Relaxed structures from a DFT study of these cases:
- a 2-atom Ir cluster on monolayer MoSe2
- a single Ir adatom on monolayer MoSe2
- a 3-atom Ir cluster on monolayer MoSe2
- a 4-atom Ir cluster on monolayer MoSe2
- a 5-atom Ir cluster on monolayer MoSe2
- a 6-atom Ir cluster on monolayer MoSe2

They can include metastable forms and reference structures, such as a clean host or a free molecule. Learned potentials proposed many of the starting structures, and made any amorphous part.

A slab (Ir5Mo16Se32, net moment 3 μB), relaxed in rev-vdW-DF2:
53
Lattice="13.2148 0 0 6.6074 11.4444 0 0 0 21.7994" pbc="T T F"
Se 3.326 3.835 1.943
Se 13.193 3.837 1.942
Se 8.259 6.646 1.949
Se 1.651 0.939 2.012
Se 8.259 0.94 2.028
Se 11.545 0.949 2.02
Se 4.975 0.951 2.017
Se 6.615 3.8 1.992
Se 9.903 3.8 1.991
Se 4.958 6.68 1.967
Se 11.562 6.678 1.965
Se 14.866 6.699 1.972
Se 6.583 9.528 1.975
Se 9.935 9.527 1.971
Se 13.227 9.557 1.998
Se 16.509 9.557 1.999
Mo 14.865 2.947 3.599
Mo 3.307 5.73 3.635
Mo 6.606 5.718 3.646
Mo 9.912 5.718 3.644
Mo 13.212 5.73 3.636
Mo 8.26 8.557 3.599
Mo 4.94 2.881 3.659
Mo 8.259 2.855 3.684
Mo 11.579 2.884 3.657
Mo 11.587 8.571 3.651
Mo 14.867 8.587 3.669
Mo 18.147 8.571 3.655
Mo 9.953 11.408 3.664
Mo 13.217 11.437 3.704
Mo 16.514 11.436 3.705
Mo 19.783 11.407 3.669
Se 1.655 1.02 5.187
Se 3.289 3.847 5.32
Se 6.6 3.828 5.338
Se 9.919 3.829 5.336
Se 13.229 3.847 5.32
Se 4.949 6.663 5.322
Se 8.26 6.672 5.303
Se 11.568 6.665 5.32
Se 14.867 6.672 5.319
Se 6.623 9.464 5.335
Se 9.896 9.467 5.326
Se 4.951 0.987 5.398
Se 8.258 0.958 5.374
Se 11.565 0.991 5.393
Se 13.219 9.512 5.36
Se 16.513 9.512 5.361
Ir 1.636 0.859 7.489
Ir 4.155 0.742 7.618
Ir 12.338 0.761 7.617
Ir 6.93 10.133 7.59
Ir 9.555 10.122 7.578

A slab (Ir5Mo16Se32, net moment 3 μB), relaxed in PBEsol:
53
Lattice="13.0708 0 0 6.5354 11.3196 0 0 0 21.5617" pbc="T T F"
Se 4.906 0.932 1.938
Se 8.221 0.977 1.939
Se 3.26 3.782 1.938
Se 13.03 3.772 1.939
Se 4.956 6.631 1.939
Se 14.673 6.616 1.889
Se 9.782 9.398 1.939
Se 13.066 9.399 1.889
Se 16.367 9.45 1.948
Se 1.613 0.931 1.962
Se 11.467 0.949 1.991
Se 6.545 3.779 1.999
Se 9.783 3.767 2.003
Se 8.154 6.589 2.003
Se 11.404 6.584 1.958
Se 6.555 9.457 1.991
Mo 16.331 5.738 3.538
Mo 13.135 11.274 3.538
Mo 9.818 0.008 3.626
Mo 4.9 2.829 3.61
Mo 11.434 2.835 3.649
Mo 14.667 2.839 3.588
Mo 13.07 5.662 3.598
Mo 4.916 8.499 3.626
Mo 8.172 8.484 3.649
Mo 11.438 8.488 3.598
Mo 14.7 8.487 3.569
Mo 9.792 11.283 3.588
Mo 0.018 0.01 3.679
Mo 8.153 2.815 3.671
Mo 6.514 5.653 3.671
Mo 9.792 5.654 3.658
Se 4.969 0.831 5.161
Se 3.204 3.888 5.161
Se 14.708 6.623 5.243
Se 13.089 9.426 5.243
Se 8.161 0.899 5.287
Se 11.433 0.947 5.318
Se 1.71 0.987 5.34
Se 9.797 3.767 5.323
Se 13.081 3.792 5.286
Se 4.859 6.617 5.287
Se 8.161 6.602 5.323
Se 11.454 6.613 5.279
Se 6.536 9.428 5.319
Se 9.824 9.432 5.286
Se 16.325 9.425 5.264
Se 6.462 3.731 5.378
Ir 4.894 0.922 7.468
Ir 3.245 3.777 7.468
Ir 2.556 1.476 7.556
Ir 5.583 3.223 7.577
Ir 4.059 2.344 9.4

A slab (Ir5Mo16Se32, net moment 3 μB), relaxed in rev-vdW-DF2:
53
Lattice="13.2148 0 0 6.6074 11.4444 0 0 0 21.7994" pbc="T T F"
Se 14.836 6.689 1.922
Se 13.211 9.504 1.922
Se 1.633 0.943 1.994
Se 4.961 0.942 1.969
Se 8.309 0.984 1.969
Se 11.592 0.959 2.02
Se 3.296 3.825 1.969
Se 6.616 3.82 2.029
Se 9.891 3.809 2.032
Se 13.174 3.815 1.969
Se 5.007 6.705 1.969
Se 8.244 6.662 2.032
Se 11.531 6.657 1.99
Se 9.891 9.502 1.969
Se 6.627 9.56 2.02
Se 16.546 9.553 1.979
Mo 4.954 2.86 3.65
Mo 14.829 2.871 3.628
Mo 13.213 5.724 3.639
Mo 16.511 5.802 3.579
Mo 11.564 8.581 3.639
Mo 14.862 8.581 3.611
Mo 9.901 11.407 3.628
Mo 13.28 11.398 3.579
Mo 0.017 0.01 3.717
Mo 9.927 0.009 3.666
Mo 8.243 2.845 3.709
Mo 11.559 2.866 3.688
Mo 6.585 5.717 3.709
Mo 9.899 5.716 3.696
Mo 4.971 8.593 3.666
Mo 8.261 8.578 3.688
Se 5.022 0.843 5.209
Se 3.241 3.928 5.209
Se 8.253 0.911 5.336
Se 13.222 3.832 5.335
Se 4.916 6.692 5.336
Se 11.578 6.685 5.33
Se 14.869 6.696 5.294
Se 9.93 9.534 5.335
Se 13.234 9.529 5.294
Se 16.507 9.53 5.314
Se 1.729 0.998 5.388
Se 11.561 0.958 5.368
Se 6.535 3.773 5.425
Se 9.904 3.808 5.372
Se 8.249 6.673 5.372
Se 6.61 9.533 5.368
Ir 4.947 0.938 7.543
Ir 3.286 3.815 7.543
Ir 2.589 1.495 7.635
Ir 5.643 3.258 7.655
Ir 4.106 2.371 9.49

A slab (Ir6Mo16Se32, net moment 4 μB), relaxed in r2SCAN+rVV10:
54
Lattice="13.2152 0 0 6.6076 11.4447 0 0 0 21.8" pbc="T T F"
Se 4.962 0.93 1.976
Se 8.261 0.946 1.985
Se 1.653 0.951 2.031
Se 11.558 0.951 1.991
Se 3.292 3.807 2
Se 6.634 3.828 1.993
Se 9.924 3.823 1.992
Se 13.214 3.817 2.032
Se 4.98 6.692 1.993
Se 8.265 6.679 2.025
Se 11.558 6.68 2.01
Se 14.851 6.692 1.976
Se 6.621 9.545 1.992
Se 9.912 9.531 2.01
Se 13.211 9.535 2.001
Se 16.512 9.543 1.984
Mo 6.612 -0.001 3.65
Mo 4.985 2.833 3.608
Mo 8.286 2.847 3.637
Mo 16.508 5.761 3.607
Mo 14.869 8.586 3.649
Mo 18.172 8.616 3.636
Mo 16.512 11.441 3.649
Mo 11.54 2.845 3.657
Mo 14.857 2.854 3.689
Mo 6.604 5.72 3.671
Mo 9.917 5.716 3.674
Mo 13.221 5.749 3.662
Mo 8.257 8.592 3.674
Mo 11.563 8.583 3.668
Mo 9.936 11.437 3.662
Mo 19.798 11.434 3.658
Se 1.643 0.899 5.333
Se 8.262 0.945 5.31
Se 11.54 0.94 5.32
Se 4.957 0.974 5.326
Se 3.323 3.823 5.256
Se 6.623 3.779 5.317
Se 9.904 3.802 5.324
Se 13.162 3.836 5.328
Se 4.932 6.711 5.312
Se 8.259 6.676 5.33
Se 11.567 6.684 5.329
Se 14.887 6.664 5.329
Se 6.593 9.538 5.323
Se 9.919 9.536 5.329
Se 13.224 9.541 5.315
Se 16.513 9.544 5.31
Ir 3.827 2.754 7.49
Ir 15.846 4.824 7.482
Ir 4.687 6.026 7.549
Ir 1.781 1.553 7.577
Ir 13.785 3.644 7.571
Ir 5.898 3.928 7.554

A slab (Ir6Mo16Se32, net moment 2 μB), relaxed in r2SCAN+rVV10:
54
Lattice="13.2152 0 0 6.6076 11.4447 0 0 0 21.8" pbc="T T F"
Se 9.916 9.535 1.929
Se 1.631 0.975 2.008
Se 4.978 0.974 1.968
Se 8.28 0.958 2.01
Se 11.565 0.953 2.035
Se 3.297 3.828 1.999
Se 6.613 3.812 1.999
Se 9.918 3.795 2.01
Se 13.205 3.821 2.015
Se 8.252 6.647 1.968
Se 11.565 6.65 2.006
Se 4.941 6.675 1.999
Se 14.864 6.678 2.017
Se 6.579 9.545 2.008
Se 13.239 9.549 2.005
Se 16.508 9.543 2.015
Mo 3.322 0.006 3.597
Mo 4.952 2.868 3.649
Mo 6.6 5.722 3.649
Mo 8.264 8.565 3.597
Mo 11.559 8.587 3.608
Mo 6.614 0.025 3.652
Mo 8.262 2.86 3.669
Mo 11.567 2.863 3.687
Mo 14.866 2.891 3.663
Mo 3.305 5.722 3.669
Mo 9.892 5.704 3.652
Mo 13.223 5.718 3.676
Mo 14.874 8.579 3.676
Mo 18.144 8.569 3.663
Mo 6.615 11.441 3.681
Mo 16.519 11.441 3.687
Se 9.911 9.537 5.202
Se 11.573 0.948 5.347
Se 1.712 0.957 5.312
Se 4.946 0.954 5.297
Se 8.254 0.96 5.332
Se 3.313 3.82 5.324
Se 6.6 3.819 5.316
Se 9.903 3.817 5.332
Se 13.22 3.821 5.343
Se 4.956 6.666 5.324
Se 8.255 6.685 5.298
Se 11.528 6.682 5.323
Se 14.872 6.673 5.338
Se 6.635 9.484 5.312
Se 16.516 9.53 5.343
Se 13.193 9.565 5.323
Ir 1.803 0.364 7.593
Ir 11.287 7.36 7.594
Ir 12.485 9.439 7.597
Ir 7.194 9.707 7.59
Ir 9.273 8.583 7.946
Ir 10.418 10.567 7.95

A slab (Ir6Mo16Se32, net moment 4 μB), relaxed in r2SCAN+rVV10:
54
Lattice="13.2152 0 0 6.6076 11.4447 0 0 0 21.8" pbc="T T F"
Se 11.553 0.929 1.968
Se 1.678 0.955 2.007
Se 4.933 0.961 2.045
Se 8.22 0.979 2.001
Se 3.335 3.814 2.004
Se 9.893 3.817 2.026
Se 13.232 3.832 1.974
Se 4.978 6.653 2.007
Se 8.268 6.66 2.032
Se 11.524 6.71 1.98
Se 14.897 6.692 1.952
Se 6.624 9.492 1.967
Se 16.518 9.513 1.952
Se 9.9 9.564 2.03
Se 13.196 9.559 2.003
Se 6.62 3.804 2.052
Mo 1.669 2.877 3.647
Mo 11.569 2.859 3.615
Mo 13.22 5.793 3.589
Mo 4.956 8.578 3.638
Mo 14.873 8.584 3.626
Mo 6.623 11.399 3.6
Mo 16.47 11.406 3.604
Mo 3.286 0.007 3.716
Mo 6.598 0.01 3.678
Mo 8.275 2.847 3.713
Mo 4.955 2.865 3.699
Mo 6.618 5.715 3.693
Mo 9.932 5.722 3.686
Mo 16.518 5.724 3.652
Mo 8.258 8.576 3.672
Mo 11.552 8.596 3.666
Se 11.538 0.859 5.193
Se 13.231 3.919 5.215
Se 8.272 0.919 5.334
Se 3.288 3.831 5.333
Se 4.946 6.685 5.318
Se 8.274 6.674 5.344
Se 11.593 6.692 5.316
Se 14.86 6.694 5.29
Se 6.595 9.532 5.303
Se 9.902 9.528 5.346
Se 13.226 9.531 5.31
Se 16.511 9.527 5.29
Se 1.562 0.986 5.351
Se 4.955 0.954 5.36
Se 6.616 3.812 5.36
Se 9.991 3.779 5.377
Ir 13.157 3.803 7.542
Ir 11.556 0.897 7.551
Ir 13.92 1.483 7.618
Ir 10.773 3.229 7.613
Ir 11.216 2.045 9.687
Ir 13.483 2.65 9.689

A slab (Ir6Mo16Se32, net moment 2 μB), relaxed in PBEsol:
54
Lattice="13.0708 0 0 6.5354 11.3196 0 0 0 21.5617" pbc="T T F"
Se 4.92 0.958 1.936
Se 3.266 3.78 1.949
Se 4.894 6.599 1.945
Se 8.16 6.58 1.926
Se 9.805 9.437 1.905
Se 8.181 0.945 1.967
Se 11.442 0.938 1.987
Se 1.616 0.962 1.951
Se 6.54 3.772 1.956
Se 9.805 3.754 1.958
Se 13.059 3.778 1.955
Se 11.434 6.589 1.966
Se 14.705 6.605 1.956
Se 6.516 9.444 1.967
Se 13.088 9.447 1.956
Se 16.327 9.44 1.96
Mo 0.023 0.004 3.643
Mo 3.272 0.014 3.573
Mo 6.54 0.014 3.624
Mo 4.901 2.835 3.614
Mo 8.171 2.829 3.63
Mo 11.44 2.834 3.638
Mo 14.697 2.854 3.611
Mo 9.776 5.641 3.611
Mo 3.271 5.66 3.618
Mo 6.529 5.663 3.614
Mo 13.086 5.653 3.625
Mo 8.177 8.47 3.572
Mo 11.436 8.507 3.584
Mo 14.708 8.483 3.625
Mo 17.944 8.47 3.614
Mo 16.337 11.313 3.642
Se 9.799 9.439 5.208
Se 4.888 0.943 5.278
Se 8.167 0.949 5.299
Se 11.446 0.941 5.304
Se 1.688 0.963 5.295
Se 3.272 3.78 5.281
Se 6.529 3.779 5.285
Se 9.797 3.772 5.296
Se 13.076 3.779 5.299
Se 4.897 6.592 5.288
Se 8.172 6.615 5.281
Se 11.414 6.596 5.265
Se 14.715 6.596 5.292
Se 6.554 9.373 5.274
Se 13.06 9.448 5.298
Se 16.334 9.421 5.298
Ir 11.236 7.199 7.524
Ir 7.141 9.593 7.529
Ir 1.863 0.303 7.616
Ir 12.386 9.294 7.602
Ir 9.174 8.376 7.822
Ir 10.327 10.361 7.989

A slab (Ir6Mo16Se32, net moment 2 μB), relaxed in rev-vdW-DF2:
54
Lattice="13.2148 0 0 6.6074 11.4444 0 0 0 21.7994" pbc="T T F"
Se 9.91 9.54 1.941
Se 11.577 0.946 2.028
Se 1.632 0.966 1.99
Se 4.971 0.967 1.962
Se 8.277 0.955 1.995
Se 3.3 3.822 1.973
Se 6.615 3.812 1.981
Se 9.917 3.796 1.992
Se 13.201 3.822 1.989
Se 4.946 6.673 1.969
Se 8.253 6.656 1.959
Se 11.558 6.664 1.996
Se 14.861 6.677 1.984
Se 6.59 9.55 2.001
Se 13.228 9.55 1.982
Se 16.506 9.545 1.988
Mo 3.312 0.013 3.619
Mo 4.955 2.868 3.646
Mo 14.862 2.889 3.648
Mo 6.599 5.723 3.646
Mo 8.262 8.564 3.62
Mo 11.562 8.6 3.626
Mo 18.14 8.564 3.647
Mo 6.613 0.016 3.656
Mo 8.262 2.86 3.667
Mo 11.568 2.865 3.683
Mo 3.305 5.722 3.653
Mo 9.887 5.704 3.654
Mo 13.226 5.719 3.667
Mo 14.868 8.577 3.659
Mo 6.632 11.441 3.701
Mo 16.519 11.436 3.683
Se 1.715 0.981 5.347
Se 4.952 0.961 5.319
Se 8.257 0.958 5.346
Se 3.311 3.824 5.328
Se 6.599 3.82 5.329
Se 9.904 3.813 5.346
Se 13.224 3.823 5.349
Se 4.95 6.663 5.33
Se 8.253 6.676 5.323
Se 11.534 6.676 5.327
Se 14.877 6.672 5.339
Se 6.619 9.464 5.338
Se 9.909 9.543 5.257
Se 16.512 9.521 5.345
Se 13.2 9.56 5.34
Se 11.57 0.95 5.363
Ir 11.332 7.349 7.62
Ir 7.218 9.727 7.639
Ir 1.843 0.321 7.712
Ir 12.477 9.449 7.688
Ir 9.266 8.522 8.027
Ir 10.416 10.528 8.138

A slab (Ir6Mo16Se32, net moment 4 μB), relaxed in PBEsol:
54
Lattice="13.0708 0 0 6.5354 11.3196 0 0 0 21.5617" pbc="T T F"
Se 11.424 0.922 1.924
Se 13.087 3.785 1.933
Se 11.394 6.634 1.935
Se 14.735 6.618 1.903
Se 6.553 9.39 1.92
Se 16.338 9.409 1.903
Se 1.665 0.946 1.958
Se 4.876 0.949 1.999
Se 8.127 0.973 1.95
Se 3.299 3.771 1.955
Se 6.55 3.761 2.005
Se 9.787 3.773 1.987
Se 4.925 6.58 1.959
Se 8.18 6.586 1.986
Se 9.79 9.462 1.984
Se 13.05 9.454 1.954
Mo 13.076 5.73 3.547
Mo 6.527 0.008 3.635
Mo 1.655 2.842 3.609
Mo 11.446 2.822 3.586
Mo 16.337 5.662 3.609
Mo 4.9 8.488 3.595
Mo 8.168 8.483 3.631
Mo 11.425 8.501 3.624
Mo 14.709 8.491 3.582
Mo 6.552 11.281 3.557
Mo 16.285 11.283 3.562
Mo 3.247 0.008 3.68
Mo 4.9 2.834 3.657
Mo 8.185 2.811 3.676
Mo 6.546 5.654 3.652
Mo 9.823 5.659 3.651
Se 11.408 0.842 5.162
Se 13.093 3.879 5.182
Se 4.905 0.943 5.323
Se 8.184 0.903 5.303
Se 1.548 0.978 5.328
Se 9.877 3.736 5.346
Se 3.254 3.791 5.299
Se 6.54 3.771 5.324
Se 4.89 6.615 5.281
Se 8.181 6.605 5.311
Se 11.47 6.617 5.283
Se 14.697 6.621 5.255
Se 6.52 9.435 5.266
Se 9.796 9.421 5.312
Se 13.082 9.425 5.274
Se 16.329 9.426 5.256
Ir 11.438 0.876 7.509
Ir 13.019 3.795 7.522
Ir 13.788 1.491 7.563
Ir 10.671 3.18 7.58
Ir 11.099 2 9.646
Ir 13.366 2.646 9.644

A slab (Ir6Mo16Se32, net moment 4 μB), relaxed in rev-vdW-DF2:
54
Lattice="13.2148 0 0 6.6074 11.4444 0 0 0 21.7994" pbc="T T F"
Se 14.896 6.692 1.936
Se 16.517 9.514 1.935
Se 11.549 0.93 1.954
Se 1.68 0.956 1.989
Se 4.931 0.96 2.029
Se 8.218 0.979 1.981
Se 3.334 3.813 1.986
Se 6.622 3.803 2.035
Se 9.896 3.815 2.015
Se 13.232 3.829 1.963
Se 4.979 6.653 1.991
Se 8.269 6.66 2.016
Se 11.524 6.708 1.965
Se 6.624 9.494 1.951
Se 9.899 9.565 2.014
Se 13.194 9.557 1.986
Mo 1.674 2.874 3.649
Mo 11.572 2.855 3.622
Mo 16.518 5.724 3.65
Mo 13.22 5.795 3.589
Mo 4.955 8.581 3.636
Mo 14.872 8.584 3.624
Mo 6.624 11.403 3.598
Mo 16.464 11.406 3.604
Mo 3.284 0.007 3.717
Mo 6.598 0.009 3.676
Mo 8.274 2.842 3.713
Mo 4.955 2.865 3.697
Mo 6.619 5.716 3.692
Mo 9.932 5.723 3.687
Mo 8.258 8.576 3.672
Mo 11.551 8.596 3.665
Se 11.535 0.856 5.209
Se 13.236 3.918 5.229
Se 3.291 3.831 5.349
Se 4.945 6.687 5.332
Se 11.593 6.692 5.332
Se 14.861 6.695 5.306
Se 6.594 9.536 5.316
Se 13.225 9.53 5.325
Se 16.509 9.528 5.306
Se 8.271 0.916 5.352
Se 1.565 0.988 5.374
Se 4.956 0.953 5.373
Se 6.614 3.811 5.374
Se 9.986 3.778 5.392
Se 8.273 6.676 5.36
Se 9.903 9.528 5.361
Ir 11.561 0.897 7.585
Ir 13.932 1.509 7.646
Ir 13.161 3.834 7.593
Ir 10.789 3.222 7.656
Ir 11.218 2.032 9.739
Ir 13.505 2.679 9.738
